Relaxed structures: P63/mmc Ti3Al(10-10) on P-62m TaN(11-20)

2 cells of Ti3Al(10-10) on 2 of TaN(11-20), with [1-210] along [0001]; the film is strained by +1.2% and −2.7% in the plane and +0.4% along its normal. The learned potential PET-MAD placed the film on the substrate, for up to three pairs of terminations. DFT then relaxed up to 6 Å on each side of the interface, with the rest of the substrate held and the rest of the film rigid, and the same atoms of each slab alone.

The interface (12 Al, 30 N, 30 Ta and 36 Ti atoms), relaxed in r2SCAN+rVV10:
108
Lattice="5.81 0 0 0 8.9941 0 0 0 40.32" pbc="T T F"
Ta 0.001 0.013 7.247
Ta 2.905 0.013 7.247
N 0.002 4.512 7.502
N 2.907 4.512 7.502
Ta 1.455 2.999 7.602
Ta 4.36 2.999 7.602
Ta 1.452 6.022 7.594
Ta 4.357 6.022 7.594
N 0.003 1.608 8.442
N 2.908 1.608 8.442
N 0 7.407 8.438
N 2.905 7.407 8.438
Ta 0 4.498 9.879
Ta 2.905 4.498 9.879
Ta 1.455 1.494 10.041
Ta 4.36 1.494 10.041
Ta 1.454 7.506 10.041
Ta 4.359 7.506 10.041
N 0.001 0.003 10.604
N 2.906 0.003 10.604
N 0.001 2.785 10.988
N 2.905 2.785 10.988
N 0.002 6.211 10.985
N 2.906 6.211 10.985
Ta 0 0 12.602
Ta 2.905 0 12.602
Ta 1.452 2.998 12.602
Ta 4.357 2.998 12.602
Ta 1.452 5.996 12.602
Ta 4.357 5.996 12.602
N 0 4.497 13.159
N 2.905 4.497 13.159
N 0 1.766 13.621
N 2.905 1.766 13.621
N 0 7.228 13.621
N 2.905 7.228 13.621
Ta 1.451 1.494 15.239
Ta 4.359 1.495 15.239
Ta 0 4.467 15.183
Ta 2.905 4.471 15.183
Ta 1.451 7.51 15.174
Ta 4.359 7.51 15.174
N 0 8.986 15.806
N 2.905 8.983 15.812
N 0 6.255 16.134
N 2.905 6.266 16.129
N 2.905 2.729 16.247
N 0 2.733 16.263
Ta 1.45 5.966 17.641
Ta 4.36 5.966 17.641
Ta 1.46 2.957 17.855
Ta 4.349 2.957 17.856
Ta 2.905 8.828 17.887
Ta 0 8.884 17.898
N 2.905 4.51 18.486
N 0 4.479 18.619
N 2.905 1.688 18.755
N 0 1.776 18.851
N 2.905 6.943 18.918
N 0 6.968 18.924
Ti 1.491 5.53 20.113
Ti 4.318 5.53 20.113
Ti 1.463 1.173 20.191
Ti 4.347 1.173 20.191
Ti 0 3.311 20.593
Ti 0 7.853 20.735
Al 2.905 7.853 20.737
Al 2.905 3.322 20.911
Ti 2.905 1.034 22.525
Al 0 1.077 22.503
Al 0 5.542 22.462
Ti 2.905 5.552 22.487
Ti 1.418 3.309 23.244
Ti 4.391 3.31 23.244
Ti 1.413 7.792 23.229
Ti 4.396 7.793 23.229
Ti 1.422 1.058 24.971
Ti 4.387 1.064 24.971
Ti 1.422 5.555 24.971
Ti 4.387 5.561 24.971
Al 0 3.308 25.779
Ti 2.904 3.31 25.808
Al 0 7.805 25.779
Ti 2.904 7.807 25.808
Ti 0.001 1.06 27.419
Al 2.907 1.061 27.447
Ti 0.001 5.557 27.419
Al 2.907 5.558 27.447
Ti 1.479 3.314 28.257
Ti 4.327 3.304 28.256
Ti 1.479 7.811 28.257
Ti 4.327 7.801 28.256
Ti 1.48 1.064 29.968
Ti 4.337 1.061 29.97
Ti 1.48 5.561 29.968
Ti 4.337 5.558 29.97
Al 2.906 3.31 30.73
Al 2.906 7.807 30.73
Ti 0.002 3.312 30.803
Ti 0.002 7.809 30.803
Ti 2.907 1.058 32.352
Ti 2.907 5.555 32.352
Al 0.003 1.061 32.455
Al 0.003 5.558 32.455
Ti 1.507 3.309 33.127
Ti 4.307 3.311 33.128
Ti 1.507 7.806 33.127
Ti 4.307 7.808 33.128

The strained slab of P63/mmc Ti3Al(10-10) alone (12 Al and 36 Ti atoms), relaxed in r2SCAN+rVV10:
48
Lattice="5.81 0 0 0 8.9941 0 0 0 26.88" pbc="T T F"
Ti 1.363 1.042 6.894
Ti 4.42 1.041 6.894
Ti 1.363 5.539 6.894
Ti 4.42 5.539 6.894
Al 2.892 3.29 7.531
Al 2.892 7.787 7.531
Ti 5.797 3.29 7.716
Ti 5.797 7.787 7.716
Ti 2.892 1.042 9.199
Ti 2.892 5.539 9.199
Al 5.797 1.042 9.301
Al 5.797 5.538 9.301
Ti 1.404 3.289 10.087
Ti 4.379 3.291 10.087
Ti 1.404 7.786 10.087
Ti 4.379 7.788 10.087
Ti 1.409 1.039 11.8
Ti 4.374 1.045 11.799
Ti 1.409 5.536 11.8
Ti 4.374 5.542 11.799
Ti 2.891 3.291 12.637
Al 5.797 3.289 12.608
Ti 2.891 7.788 12.637
Al 5.797 7.786 12.608
Ti 5.798 1.041 14.247
Ti 5.798 5.538 14.247
Al 2.894 1.042 14.275
Al 2.894 5.539 14.275
Ti 1.466 3.295 15.086
Ti 4.314 3.285 15.084
Ti 1.466 7.792 15.086
Ti 4.314 7.782 15.084
Ti 1.467 1.045 16.796
Ti 4.324 1.042 16.798
Ti 1.467 5.542 16.796
Ti 4.324 5.539 16.798
Al 2.893 3.291 17.559
Ti 5.799 3.293 17.632
Al 2.893 7.788 17.559
Ti 5.799 7.79 17.632
Ti 2.895 1.039 19.181
Ti 2.895 5.536 19.181
Al 5.8 1.042 19.284
Al 5.8 5.539 19.284
Ti 1.494 3.29 19.956
Ti 4.294 3.292 19.956
Ti 1.494 7.787 19.956
Ti 4.294 7.789 19.956

The interface (12 Al, 30 N, 30 Ta and 36 Ti atoms), relaxed in r2SCAN+rVV10:
108
Lattice="5.81 0 0 0 8.9941 0 0 0 40.32" pbc="T T F"
Ta 0.001 0.013 7.237
Ta 2.905 0.013 7.237
N 0.002 4.512 7.492
N 2.907 4.512 7.492
Ta 1.455 2.999 7.591
Ta 4.36 2.999 7.591
Ta 1.452 6.022 7.583
Ta 4.357 6.022 7.583
N 0.003 1.608 8.432
N 2.908 1.608 8.432
N 0 7.407 8.427
N 2.905 7.407 8.427
Ta 0 4.498 9.868
Ta 2.905 4.498 9.868
Ta 1.455 1.494 10.031
Ta 4.36 1.494 10.031
Ta 1.454 7.506 10.03
Ta 4.359 7.506 10.03
N 0.001 0.003 10.593
N 2.906 0.003 10.593
N 0.001 2.785 10.977
N 2.905 2.785 10.977
N 0.002 6.211 10.974
N 2.906 6.211 10.974
Ta 0 0 12.591
Ta 2.905 0 12.591
Ta 1.452 2.998 12.591
Ta 4.357 2.998 12.591
Ta 1.452 5.996 12.591
Ta 4.357 5.996 12.591
N 0 4.497 13.148
N 2.905 4.497 13.148
N 0 1.766 13.611
N 2.905 1.766 13.611
N 0 7.228 13.611
N 2.905 7.228 13.611
Ta 1.46 1.494 15.178
Ta 4.367 1.488 15.179
Ta 0.003 4.492 15.183
Ta 2.905 4.492 15.181
Ta 1.444 7.488 15.195
Ta 4.351 7.487 15.198
N 2.902 8.991 15.748
N 5.809 8.992 15.756
N 0.025 2.729 16.194
N 2.932 2.727 16.187
N 2.888 6.244 16.198
N 5.789 6.247 16.205
Ta 4.39 2.973 17.743
Ta 5.807 0.049 17.814
Ta 2.874 0.059 17.798
Ta 1.503 2.974 17.753
Ta 1.418 5.977 17.781
Ta 4.323 6.004 17.792
N 0.017 4.511 18.53
N 2.891 4.52 18.49
N 2.835 7.192 18.733
N 2.977 1.827 18.838
N 5.712 7.197 18.811
N 0.075 1.815 18.876
Al 1.266 7.871 19.977
Al 0.324 3.456 20.143
Ti 4.117 7.87 20.116
Ti 4.475 1.321 20.328
Ti 3.254 3.485 20.251
Ti 1.63 1.318 20.373
Ti 2.791 5.841 20.537
Ti 5.629 5.82 20.563
Ti 1.978 3.593 22.375
Ti 5.023 3.573 22.433
Ti 2.214 8.072 22.385
Ti 5.212 8.097 22.416
Al 0.678 1.333 23.104
Ti 3.551 1.345 23.112
Al 0.762 5.847 23.164
Ti 3.685 5.847 23.158
Ti 0.712 3.595 24.79
Al 3.619 3.596 24.819
Ti 0.712 8.092 24.79
Al 3.619 8.093 24.819
Ti 5.038 1.342 25.627
Ti 2.19 1.352 25.629
Ti 2.19 5.849 25.629
Ti 5.038 5.839 25.627
Ti 2.194 3.598 27.334
Ti 5.039 3.592 27.335
Ti 2.194 8.095 27.334
Ti 5.039 8.089 27.335
Al 3.616 1.345 28.143
Al 3.616 5.842 28.143
Ti 0.71 1.348 28.172
Ti 0.71 5.845 28.172
Al 0.712 3.596 29.796
Ti 3.619 3.595 29.77
Al 0.712 8.093 29.796
Ti 3.619 8.092 29.77
Ti 2.156 1.348 30.622
Ti 5.071 1.347 30.627
Ti 2.156 5.845 30.622
Ti 5.071 5.844 30.627
Ti 2.155 3.6 32.267
Ti 5.106 3.596 32.273
Ti 2.155 8.097 32.267
Ti 5.106 8.093 32.273
Al 0.718 1.35 33.102
Ti 3.621 1.349 33.138
Al 0.718 5.847 33.102
Ti 3.621 5.846 33.138

The strained slab of P63/mmc Ti3Al(10-10) alone (12 Al and 36 Ti atoms), relaxed in r2SCAN+rVV10:
48
Lattice="5.81 0 0 0 8.9941 0 0 0 26.88" pbc="T T F"
Ti 3.63 3.533 6.743
Ti 3.634 8.03 6.743
Al 0.725 3.533 6.799
Al 0.724 8.03 6.799
Ti 2.186 1.284 7.62
Ti 5.074 1.285 7.619
Ti 2.186 5.782 7.62
Ti 5.074 5.782 7.619
Ti 2.159 3.532 9.319
Ti 5.097 3.533 9.319
Ti 2.159 8.029 9.319
Ti 5.096 8.03 9.319
Al 0.722 1.284 10.084
Al 0.722 5.781 10.084
Ti 3.626 1.284 10.16
Ti 3.626 5.781 10.16
Ti 0.724 3.532 11.751
Al 3.63 3.533 11.779
Ti 0.724 8.029 11.751
Al 3.63 8.03 11.779
Ti 2.202 1.289 12.59
Ti 5.05 1.279 12.588
Ti 2.202 5.786 12.59
Ti 5.05 5.776 12.588
Ti 2.205 3.536 14.295
Ti 5.05 3.53 14.296
Ti 2.205 8.033 14.295
Ti 5.05 8.027 14.296
Ti 0.722 1.285 15.133
Al 3.628 1.283 15.104
Ti 0.722 5.782 15.133
Al 3.628 5.78 15.104
Ti 3.63 3.532 16.731
Ti 3.63 8.029 16.731
Al 0.723 3.533 16.757
Al 0.723 8.03 16.757
Ti 2.167 1.285 17.583
Ti 5.082 1.284 17.588
Ti 2.167 5.782 17.583
Ti 5.082 5.781 17.588
Ti 2.166 3.537 19.228
Ti 5.118 3.533 19.234
Ti 2.166 8.034 19.228
Ti 5.118 8.03 19.234
Al 0.73 1.287 20.063
Ti 3.633 1.286 20.099
Al 0.73 5.784 20.063
Ti 3.633 5.783 20.099
